Relaxed point defects in C5H6O2N2 (Ibam)

Each is one defect in a periodic cell, named by the atoms that it adds and removes. Nearby atoms may have rearranged, and its site needn't be the most stable one. Unless it was free, the lattice is the bulk crystal's, which may come from another functional.

F in place of one O atom (C40FH48N16O15, charge +1), loosely relaxed in r2SCAN+rVV10:
120
Lattice="-6.548 -6.5378 -2.9999 -6.548 6.5378 -2.9999 0 0 -11.9998" pbc="T T T"
O -11.351 0.298 -15.164
H -9.146 -1.278 -15.053
C -11.31 -0.952 -15.07
H -6.763 -5.464 -14.993
O -7.172 -2.952 -15.001
C -10.122 -1.742 -15.038
H -9.286 1.019 -14.956
C -8.25 1.362 -14.954
N -8.257 2.818 -14.977
C -7.032 3.448 -14.994
C -9.413 3.534 -14.97
N -7.091 4.823 -15.003
H -5.624 -0.981 -14.086
H -7.732 1.023 -14.053
H -7.613 -0.981 -12.855
H -5.509 1.008 -12.828
O -5.944 -2.927 -12.073
H -6.28 -5.391 -12.05
N -7.177 -4.857 -12.035
H -3.783 -3.584 -11.951
C -7.044 -3.493 -12.032
C -9.433 -3.422 -11.989
N -8.229 -2.786 -12.002
C -2.895 -1.643 -11.986
C -8.148 -1.334 -11.969
H -3.847 -1.133 -11.973
H -9.165 -0.94 -11.953
C -1.67 -0.919 -11.998
O -11.343 -0.293 -12
O -1.537 0.329 -12.005
C -11.308 0.957 -11.999
H -3.942 0.965 -11.95
H -9.145 1.299 -11.989
C -10.123 1.756 -11.997
N -4.878 2.802 -11.972
H -2.807 2.8 -11.976
O -7.16 2.935 -11.991
C -3.681 3.441 -11.991
C -6.069 3.507 -11.99
N -5.945 4.873 -12.024
H -6.847 5.408 -12.023
C -4.96 1.351 -11.947
H -7.599 -1.027 -11.075
H -5.49 1.035 -11.045
H -7.573 1.019 -9.963
H -5.521 -1.013 -9.885
H -9.125 0.915 -9.067
C -8.113 1.323 -9.063
H -6.844 -5.399 -8.996
N -5.946 -4.864 -9
C -6.078 -3.498 -8.993
C -3.682 -3.427 -8.996
O -7.175 -2.93 -8.984
N -4.886 -2.795 -8.999
H -2.806 -2.786 -8.989
C -10.127 -1.826 -8.969
H -9.145 -1.375 -8.956
C -4.972 -1.342 -8.999
H -3.956 -0.945 -9.003
O -1.772 -0.286 -9.031
C -1.814 0.964 -9.017
H -3.977 1.306 -8.986
C -2.998 1.762 -8.998
H -10.292 2.755 -9.043
N -8.214 2.774 -9.032
O -5.931 2.932 -9.015
C -9.42 3.401 -9.024
C -7.031 3.491 -9.016
H -3.761 3.756 -8.975
N -7.171 4.855 -8.998
H -6.276 5.396 -8.996
C -11.305 -1.025 -8.935
O -11.339 0.226 -8.84
H -7.559 0.981 -8.184
H -5.508 -1.01 -8.107
H -5.532 0.972 -6.959
H -7.47 -1.132 -6.939
H -9.025 -0.976 -6.069
H -3.982 0.877 -6.052
C -4.997 1.278 -6.057
N -7.171 -4.961 -5.961
C -7.008 -3.601 -5.964
C -9.39 -3.467 -6.024
N -8.174 -2.86 -6.007
H -10.254 -2.814 -6.045
C -2.992 -1.784 -5.994
C -8.03 -1.414 -6.045
H -3.975 -1.335 -5.996
C -1.812 -0.972 -5.99
F -11.151 -0.149 -6.002
O -1.787 0.277 -5.977
C -11.187 1.185 -6.004
H -9.039 1.494 -6.036
C -10.029 1.926 -6.017
N -4.902 2.729 -6.029
H -2.825 2.711 -6.027
O -7.185 2.891 -6.015
C -6.082 3.446 -6.012
C -3.697 3.357 -6.013
N -5.948 4.81 -5.979
H -6.847 5.343 -5.978
H -6.278 -5.508 -5.942
O -5.898 -3.06 -5.912
H -7.49 -1.078 -5.156
H -5.552 0.941 -5.177
H -5.615 -0.963 -3.871
H -7.715 0.995 -3.835
N -5.859 -4.839 -2.993
C -6.065 -3.465 -2.995
C -3.663 -3.243 -3.011
N -4.889 -2.704 -2.988
H -2.819 -2.56 -3.018
C -5.057 -1.254 -2.978
H -4.063 -0.809 -2.972
O -1.818 -0.362 -2.962
C -1.824 0.889 -2.982
H -3.98 1.299 -3.025
C -2.986 1.721 -3.01
O -5.96 2.844 -3.003
H -6.186 5.28 -3.009

F in place of one O atom (C40FH48N16O15, charge -1), loosely relaxed in r2SCAN+rVV10:
120
Lattice="-6.548 -6.5378 -2.9999 -6.548 6.5378 -2.9999 0 0 -11.9998" pbc="T T T"
N -8.346 2.835 -15.381
H -9.265 1.013 -15.082
C -8.251 1.408 -15.144
H -9.329 -3.743 -14.996
C -10.156 -1.765 -15.007
H -9.197 -1.27 -14.959
C -11.368 -1.01 -15.036
O -11.439 0.236 -15.012
H -6.703 -5.339 -14.803
O -7.05 -2.852 -14.833
C -5.936 -3.391 -14.691
H -7.712 1.218 -14.21
H -5.506 -0.788 -13.984
H -7.682 -1.107 -12.871
H -5.427 0.949 -12.945
C -3.093 -3.064 -12.685
C -3.086 -1.64 -12.219
C -1.925 -0.904 -12.179
H -9.144 1.278 -12.231
H -9.352 3.734 -12.245
H -3.855 -3.633 -12.142
H -3.863 0.93 -12.054
C -4.893 1.296 -12.06
C -10.115 1.738 -12.136
N -4.856 2.748 -12.07
O -7.144 2.809 -12.08
C -6.071 3.412 -12.09
N -5.985 4.781 -12.094
H -6.893 5.297 -12.084
C -9.521 -3.503 -12.018
C -8.237 -1.406 -11.976
H -4.043 -1.182 -12.02
H -9.249 -1.004 -11.994
O -11.347 -0.302 -12.036
O -1.733 0.353 -11.957
C -11.299 0.95 -12.035
C -3.673 3.416 -12.024
H -6.358 -5.456 -11.889
N -7.259 -4.929 -11.873
C -7.142 -3.564 -11.852
N -8.328 -2.856 -11.94
O -6.061 -2.986 -11.748
H -5.428 0.957 -11.169
H -7.698 -1.059 -11.091
H -5.527 -1.062 -9.949
H -7.61 0.994 -9.91
O -5.957 2.924 -9.158
C -3.673 -3.444 -9.142
C -4.956 -1.356 -9.064
H -3.94 -0.966 -9.117
H -4.046 1.221 -9.091
C -7.053 3.489 -9.099
H -3.853 3.666 -9.07
N -7.183 4.852 -9.09
H -6.286 5.388 -9.098
N -4.868 -2.805 -9.02
C -10.05 -1.79 -8.977
C -11.232 -0.989 -9.04
O -11.266 0.261 -8.991
H -9.155 0.93 -8.996
C -1.885 0.884 -8.961
C -8.142 1.331 -9.018
C -3.072 1.681 -9.027
N -8.237 2.781 -9.039
H -6.827 -5.405 -8.912
N -5.93 -4.872 -8.928
H -9.286 -3.785 -8.943
C -6.051 -3.509 -8.921
H -9.073 -1.337 -8.909
O -1.837 -0.364 -8.948
H -10.309 2.776 -8.857
C -9.436 3.414 -8.931
O -7.143 -2.939 -8.826
H -5.466 -1.001 -8.166
H -7.586 1.023 -8.127
H -5.453 0.962 -6.915
H -7.544 -1.001 -6.741
O -7.078 2.905 -6.274
C -5.994 3.474 -6.172
N -5.862 4.839 -6.16
F -11.188 -0.128 -6.072
N -4.81 2.761 -6.084
H -6.761 5.377 -6.148
C -9.371 -3.443 -5.954
H -10.258 -2.818 -5.972
C -1.816 -0.971 -6
O -1.776 0.279 -5.996
H -3.902 0.905 -6.013
C -4.912 1.312 -6.033
C -3.611 3.392 -5.996
H -6.202 -5.388 -5.936
N -7.098 -4.856 -5.925
C -6.982 -3.495 -5.879
O -5.895 -2.913 -5.866
N -8.175 -2.793 -5.878
C -2.997 -1.77 -5.917
C -8.078 -1.346 -5.85
H -3.973 -1.319 -5.829
H -9.084 -0.935 -5.83
C -11.126 1.215 -5.798
H -9.02 1.374 -5.841
C -9.97 1.859 -5.678
H -5.468 1.027 -5.135
H -7.524 -1.043 -4.959
H -7.708 0.902 -3.952
H -5.406 -1.063 -3.734
N -7.279 4.887 -3.411
C -7.177 3.526 -3.323
H -6.409 5.387 -3.278
O -6.058 2.971 -3.196
O -1.676 -0.285 -3.113
H -3.895 1.281 -3.079
C -1.726 0.955 -3.013
C -2.922 1.745 -3.015
H -2.718 -2.668 -2.793
C -4.911 -1.253 -2.775
H -3.906 -0.835 -2.772
N -5.826 -4.772 -2.696
N -4.783 -2.683 -2.564
C -3.456 -3.25 -2.232

F in place of one O atom (C40FH48N16O15, atomic moments summing to 0.6 μB), loosely relaxed in r2SCAN+rVV10:
120
Lattice="-6.548 -6.5378 -2.9999 -6.548 6.5378 -2.9999 0 0 -11.9998" pbc="T T T"
O -11.347 0.289 -15.068
H -9.23 0.987 -15.061
N -8.271 2.82 -15.059
C -9.464 3.481 -15.084
H -6.785 -5.378 -14.999
H -9.341 -3.746 -14.994
O -7.194 -2.917 -15.002
C -10.118 -1.756 -15.022
H -9.141 -1.296 -15.025
C -11.304 -0.96 -15.032
C -8.208 1.366 -15.049
C -7.077 3.504 -15.023
N -7.196 4.871 -15.013
H -5.626 -0.947 -14.067
H -7.686 1.037 -14.147
H -7.622 -1.01 -12.87
H -5.501 0.996 -12.856
H -3.802 -3.68 -12.11
H -3.977 -1.233 -12.063
H -6.288 -5.393 -12.017
N -7.186 -4.863 -12
C -7.058 -3.498 -11.99
C -9.45 -3.436 -12.003
O -5.964 -2.93 -11.976
N -8.249 -2.797 -11.992
C -3.004 -1.699 -12.041
C -8.163 -1.346 -11.981
H -9.179 -0.949 -11.976
C -1.818 -0.915 -12.015
O -11.318 -0.294 -12.014
O -1.732 0.332 -11.997
H -3.938 0.947 -11.972
C -11.283 0.957 -12.012
H -9.118 1.298 -12.021
C -4.955 1.337 -11.973
C -10.097 1.753 -12.016
N -4.873 2.789 -11.991
O -7.155 2.92 -11.997
C -3.673 3.427 -12.001
C -6.063 3.492 -12
H -9.332 3.748 -12.018
N -5.94 4.857 -12.018
H -6.84 5.392 -12.014
H -7.618 -1.026 -11.09
H -5.491 1.02 -11.075
H -5.507 -1.025 -9.895
H -7.606 1.021 -9.886
H -6.82 -5.404 -9.002
N -5.922 -4.867 -9.004
C -6.05 -3.504 -9
C -3.659 -3.432 -9.014
O -7.148 -2.94 -8.988
N -4.862 -2.799 -9.009
C -10.088 -1.816 -8.986
H -9.11 -1.357 -8.981
C -4.953 -1.348 -9.01
C -11.273 -1.019 -8.979
H -3.939 -0.949 -9.021
O -1.777 -0.298 -9.016
H -9.153 0.944 -8.979
C -1.818 0.952 -9.009
C -8.138 1.342 -8.987
H -3.982 1.29 -9.015
C -3.005 1.748 -9.009
N -8.226 2.794 -8.979
O -5.945 2.934 -9.014
C -9.427 3.432 -8.953
C -7.042 3.502 -9
H -3.78 3.739 -9.003
N -7.163 4.865 -9.004
H -6.266 5.398 -9.012
O -11.311 0.231 -8.946
H -5.486 -1.019 -8.115
H -7.584 1.01 -8.106
H -7.51 -1.086 -6.914
H -5.473 0.966 -6.93
H -6.248 -5.461 -5.985
N -7.142 -4.921 -6
C -7.001 -3.56 -6.006
C -9.388 -3.467 -6.005
O -5.903 -3.002 -6.013
H -10.263 -2.826 -6.006
N -8.182 -2.84 -6.011
C -2.986 -1.752 -5.972
C -8.059 -1.392 -6.02
H -9.058 -0.964 -6.024
C -1.803 -0.958 -5.994
F -11.225 -0.207 -6.011
O -1.759 0.294 -5.999
H -3.917 0.886 -6.035
C -11.203 1.162 -6.003
C -4.934 1.281 -6.033
H -9.075 1.441 -5.978
C -10.058 1.888 -5.975
N -4.847 2.732 -6.014
H -2.77 2.727 -6.008
O -7.128 2.867 -6.018
C -6.036 3.437 -6.011
C -3.646 3.368 -6.004
N -5.911 4.802 -5.994
H -6.81 5.336 -5.997
H -3.756 -3.743 -5.927
H -3.965 -1.298 -5.944
H -5.48 0.939 -5.15
H -7.51 -1.072 -5.131
H -7.656 1.022 -3.928
H -5.611 -0.937 -3.845
N -5.909 -4.805 -2.993
C -6.071 -3.437 -2.986
N -4.918 -2.703 -2.96
H -2.8 -2.582 -2.956
C -5.066 -1.261 -2.953
O -1.758 -0.339 -2.987
C -1.784 0.91 -2.995
H -3.947 1.275 -2.998
C -2.963 1.72 -2.999
O -5.98 2.94 -3.001
H -6.319 5.366 -2.994
C -3.634 -3.265 -2.939
H -4.066 -0.828 -2.944

F in place of one O atom (C40FH48N16O15, charge +1), loosely relaxed in HSE06:
120
Lattice="-6.548 -6.5378 -2.9999 -6.548 6.5378 -2.9999 0 0 -11.9998" pbc="T T T"
O -11.364 0.278 -15.17
H -9.167 -1.278 -15.058
C -11.326 -0.964 -15.07
H -6.745 -5.429 -15
H -9.36 -3.725 -14.975
O -7.158 -2.931 -15.008
C -10.136 -1.747 -15.04
N -8.25 2.809 -14.974
C -7.031 3.43 -14.987
C -9.398 3.53 -14.974
N -7.086 4.8 -14.997
H -9.283 1.018 -14.949
C -8.251 1.362 -14.949
H -5.62 -0.961 -14.101
H -7.736 1.02 -14.051
H -7.629 -0.986 -12.871
H -5.499 1.007 -12.814
O -5.953 -2.924 -12.084
H -6.278 -5.373 -12.047
N -7.169 -4.842 -12.03
H -3.771 -3.578 -11.958
C -7.048 -3.484 -12.036
C -9.421 -3.423 -11.987
H -10.299 -2.79 -11.971
N -8.226 -2.783 -12.005
C -2.877 -1.655 -11.994
C -8.149 -1.339 -11.981
H -3.823 -1.142 -11.99
H -9.164 -0.949 -11.957
C -1.65 -0.934 -12.001
O -11.36 -0.277 -12.002
O -1.514 0.304 -12.011
C -11.326 0.965 -12
H -9.168 1.295 -11.977
C -10.139 1.758 -11.994
N -4.878 2.803 -11.972
O -7.151 2.928 -11.986
C -3.689 3.445 -11.992
C -6.065 3.496 -11.986
N -5.949 4.858 -12.018
H -6.846 5.39 -12.015
H -3.936 0.978 -11.947
C -4.952 1.361 -11.941
H -7.597 -1.022 -11.097
H -5.472 1.043 -11.038
H -5.497 -1.02 -9.912
H -7.587 1.017 -9.942
H -9.135 0.922 -9.054
H -6.844 -5.384 -9.002
N -5.951 -4.854 -9.004
C -6.068 -3.493 -9.003
C -3.693 -3.434 -8.999
O -7.158 -2.926 -8.996
N -4.887 -2.792 -9.01
H -2.814 -2.803 -8.992
C -10.143 -1.839 -8.971
H -9.166 -1.385 -8.967
C -4.963 -1.35 -9.021
H -3.948 -0.958 -9.016
O -1.755 -0.266 -9.028
C -1.795 0.975 -9.013
C -8.124 1.326 -9.046
H -3.954 1.311 -8.975
C -2.98 1.769 -8.991
H -10.289 2.766 -9.039
N -8.216 2.768 -9.014
O -5.948 2.922 -8.996
C -9.413 3.402 -9.018
C -7.041 3.48 -9
N -7.169 4.839 -8.989
H -6.278 5.375 -8.988
C -11.323 -1.043 -8.936
O -11.356 0.198 -8.844
H -7.579 0.976 -8.169
H -5.502 -1.006 -8.138
H -7.487 -1.133 -6.942
H -5.535 0.969 -6.937
C -8.043 -1.42 -6.051
H -9.037 -0.989 -6.082
H -6.278 -5.489 -5.955
N -7.166 -4.946 -5.972
C -7.014 -3.59 -5.969
C -9.381 -3.474 -6.022
N -8.175 -2.858 -6.01
H -10.248 -2.83 -6.043
C -2.98 -1.79 -5.999
H -3.957 -1.338 -6.014
C -1.798 -0.987 -5.991
F -11.162 -0.115 -5.998
O -1.772 0.254 -5.982
H -3.988 0.878 -6.043
C -11.198 1.206 -6.001
C -4.999 1.28 -6.041
H -9.06 1.513 -6.019
C -10.046 1.945 -6.009
N -4.908 2.722 -6.015
H -2.835 2.715 -6.024
O -7.181 2.876 -6.001
C -6.083 3.429 -6.002
C -3.709 3.352 -6.007
N -5.954 4.787 -5.975
H -6.845 5.32 -5.978
O -5.912 -3.051 -5.916
H -7.514 -1.07 -5.165
H -5.546 0.939 -5.161
H -5.605 -0.946 -3.88
H -7.722 0.988 -3.827
N -5.86 -4.803 -2.998
C -6.056 -3.437 -3.002
C -3.676 -3.228 -3.01
N -4.888 -2.681 -2.997
H -2.832 -2.55 -3.015
C -5.055 -1.242 -2.989
H -4.062 -0.799 -2.981
O -1.801 -0.342 -2.969
C -1.807 0.901 -2.986
H -3.962 1.299 -3.013
C -2.973 1.724 -3.007
O -5.967 2.827 -2.993
H -6.183 5.25 -3.004

F in place of one O atom (C40FH48N16O15, atomic moments summing to 0.6 μB), relaxed in HSE06:
120
Lattice="-6.548 -6.5378 -2.9999 -6.548 6.5378 -2.9999 0 0 -11.9998" pbc="T T T"
O -11.361 0.257 -15.051
H -6.792 -5.335 -15.011
O -7.181 -2.885 -15.012
C -10.134 -1.772 -15.018
H -9.161 -1.311 -15.027
C -11.323 -0.985 -15.022
H -9.208 0.972 -15.044
C -8.192 1.358 -15.021
N -8.261 2.802 -15.015
C -9.451 3.456 -15.037
C -7.078 3.489 -14.997
N -7.203 4.85 -14.99
H -5.606 -0.931 -14.1
H -7.677 1.017 -14.123
H -7.632 -1.021 -12.896
H -5.506 0.989 -12.843
H -3.786 -3.705 -12.06
H -6.279 -5.381 -12.015
N -7.173 -4.854 -12.002
C -7.057 -3.494 -11.996
C -9.431 -3.44 -12.007
O -5.969 -2.928 -11.979
N -8.24 -2.797 -12.002
C -3.001 -1.734 -12.012
C -8.16 -1.354 -12.002
H -3.973 -1.273 -12.04
H -9.174 -0.96 -11.988
C -1.819 -0.944 -11.998
O -11.335 -0.281 -12.007
O -1.749 0.294 -11.997
H -3.945 0.946 -11.972
C -11.299 0.961 -12.006
H -9.142 1.297 -11.99
C -4.96 1.337 -11.967
C -10.114 1.756 -11.999
N -4.881 2.779 -11.988
H -2.806 2.793 -11.995
O -7.153 2.908 -11.992
C -3.688 3.42 -12
C -6.065 3.474 -11.994
H -9.342 3.734 -12.001
N -5.948 4.834 -12.009
H -6.842 5.367 -12.005
H -7.611 -1.022 -11.121
H -5.487 1.017 -11.069
H -5.485 -1.029 -9.911
H -7.613 1.007 -9.853
H -6.817 -5.389 -9.012
N -5.923 -4.857 -9.01
C -6.044 -3.499 -9.009
C -3.671 -3.436 -9.004
O -7.134 -2.935 -9.005
N -4.865 -2.797 -9.013
C -10.099 -1.816 -8.992
H -9.128 -1.352 -8.999
C -4.948 -1.355 -9.02
C -11.29 -1.031 -8.98
H -3.935 -0.959 -9.02
O -1.755 -0.278 -9.02
O -11.33 0.21 -8.95
H -9.165 0.956 -8.967
C -1.795 0.964 -9.01
C -8.15 1.348 -8.968
H -3.956 1.291 -9.007
C -2.984 1.752 -9.008
N -8.226 2.791 -8.979
O -5.955 2.918 -8.999
C -9.417 3.437 -8.974
C -7.044 3.487 -8.994
H -3.763 3.726 -9.007
N -7.159 4.846 -9.001
H -6.265 5.374 -9.004
H -5.486 -1.017 -8.135
H -7.613 1.022 -8.078
H -7.557 -1.057 -6.92
H -5.462 0.965 -6.902
H -6.24 -5.418 -6
N -7.131 -4.884 -6.014
H -3.75 -3.727 -5.956
C -9.381 -3.461 -6.005
C -7.009 -3.526 -6.023
O -5.921 -2.961 -6.039
N -8.188 -2.821 -6.019
C -2.967 -1.755 -6.004
C -8.091 -1.38 -6.028
H -3.939 -1.295 -5.993
H -9.095 -0.969 -6.028
C -1.782 -0.967 -6.007
F -11.268 -0.175 -5.997
O -1.737 0.276 -6.009
H -3.902 0.898 -6.028
C -11.231 1.181 -6.003
C -4.917 1.289 -6.016
H -9.109 1.437 -5.986
C -10.083 1.896 -5.994
N -4.839 2.732 -6.002
H -2.767 2.747 -6.013
O -7.11 2.851 -5.999
C -6.027 3.423 -5.997
C -3.649 3.375 -6.003
N -5.913 4.784 -5.986
H -6.806 5.315 -5.99
H -7.55 -1.045 -5.143
H -5.448 0.945 -5.129
H -5.593 -0.912 -3.872
H -7.638 1.027 -3.898
N -5.926 -4.774 -3.009
C -6.067 -3.412 -3.007
C -3.65 -3.263 -2.992
N -4.918 -2.683 -2.999
H -2.809 -2.595 -2.999
C -5.054 -1.25 -2.986
H -4.054 -0.825 -2.976
O -1.723 -0.303 -2.993
C -1.757 0.937 -3.001
H -3.916 1.278 -2.984
C -2.942 1.734 -2.996
O -5.983 2.936 -2.988
H -3.714 3.703 -3.003
H -6.325 5.355 -2.976

F in place of one O atom (C40FH48N16O15, charge -1), loosely relaxed in HSE06:
120
Lattice="-6.548 -6.5378 -2.9999 -6.548 6.5378 -2.9999 0 0 -11.9998" pbc="T T T"
N -8.358 2.838 -15.387
H -9.294 1.025 -15.078
C -8.282 1.419 -15.138
H -9.342 -3.737 -15.002
C -10.177 -1.776 -15.013
H -9.226 -1.275 -14.962
C -11.394 -1.029 -15.041
O -11.466 0.208 -15.011
H -6.698 -5.311 -14.801
O -7.026 -2.832 -14.843
C -5.926 -3.379 -14.694
H -7.754 1.236 -14.2
H -5.493 -0.783 -14.002
H -5.424 0.944 -12.952
H -7.694 -1.112 -12.878
C -3.095 -3.058 -12.693
H -9.352 3.724 -12.254
C -3.077 -1.634 -12.246
C -1.922 -0.91 -12.189
H -9.165 1.28 -12.223
H -3.86 -3.607 -12.141
H -4.027 -1.168 -12.051
H -3.862 0.934 -12.071
C -4.89 1.296 -12.072
C -10.13 1.746 -12.131
N -4.862 2.74 -12.082
O -7.138 2.791 -12.1
C -6.072 3.394 -12.105
N -5.997 4.758 -12.107
H -6.899 5.271 -12.099
C -9.519 -3.507 -12.021
C -8.24 -1.415 -11.983
H -9.248 -1.01 -11.994
O -11.36 -0.285 -12.031
O -1.723 0.338 -11.962
C -11.313 0.958 -12.034
C -3.689 3.413 -12.032
H -6.367 -5.44 -11.901
N -7.262 -4.915 -11.889
C -7.152 -3.555 -11.862
N -8.333 -2.858 -11.945
O -6.075 -2.984 -11.756
H -5.413 0.95 -11.18
H -7.698 -1.063 -11.106
H -5.508 -1.065 -9.962
H -7.619 1.001 -9.902
O -5.974 2.919 -9.153
C -3.676 -3.445 -9.146
C -4.943 -1.363 -9.08
H -3.929 -0.976 -9.134
H -4.036 1.223 -9.088
C -7.064 3.48 -9.088
H -3.852 3.654 -9.074
N -7.181 4.839 -9.072
H -6.289 5.369 -9.087
N -4.863 -2.804 -9.031
C -10.055 -1.802 -8.97
C -11.241 -1.011 -9.025
O -1.831 -0.344 -8.953
O -11.274 0.23 -8.974
H -9.165 0.94 -9.005
C -1.876 0.895 -8.968
C -8.153 1.338 -9.015
C -3.067 1.685 -9.028
N -8.24 2.78 -9.028
H -6.823 -5.384 -8.919
N -5.93 -4.856 -8.941
H -9.286 -3.781 -8.934
C -6.041 -3.496 -8.933
H -9.082 -1.347 -8.907
C -9.429 3.419 -8.924
O -7.127 -2.93 -8.838
H -5.448 -1 -8.185
H -7.61 1.019 -8.124
H -5.443 0.955 -6.894
H -7.551 -0.994 -6.74
O -7.061 2.891 -6.269
C -5.982 3.455 -6.16
F -11.198 -0.101 -6.065
N -4.802 2.753 -6.07
N -5.862 4.815 -6.135
H -6.753 5.351 -6.128
C -9.351 -3.441 -5.961
H -10.241 -2.826 -5.98
C -1.802 -0.979 -5.991
O -1.759 0.262 -5.988
H -3.895 0.907 -6.004
C -4.903 1.313 -6.019
C -3.613 3.389 -5.988
H -6.19 -5.368 -5.922
N -7.08 -4.837 -5.917
H -3.757 -3.748 -5.852
C -6.972 -3.48 -5.877
O -5.891 -2.903 -5.859
N -8.163 -2.791 -5.884
C -2.983 -1.774 -5.91
C -8.075 -1.35 -5.853
H -3.954 -1.319 -5.823
H -9.08 -0.946 -5.83
C -11.134 1.225 -5.788
H -9.042 1.382 -5.82
C -9.987 1.87 -5.658
H -5.45 1.025 -5.12
H -7.528 -1.041 -4.964
H -7.74 0.9 -3.931
H -5.381 -1.067 -3.741
N -7.285 4.875 -3.392
C -7.198 3.521 -3.317
H -6.416 5.364 -3.259
O -6.094 2.957 -3.18
O -1.645 -0.259 -3.104
H -3.859 1.285 -3.082
C -1.696 0.971 -3.006
C -2.894 1.755 -3.017
H -2.72 -2.679 -2.789
C -4.894 -1.256 -2.781
H -3.893 -0.836 -2.772
N -5.825 -4.751 -2.695
N -4.779 -2.677 -2.565
C -3.464 -3.242 -2.223
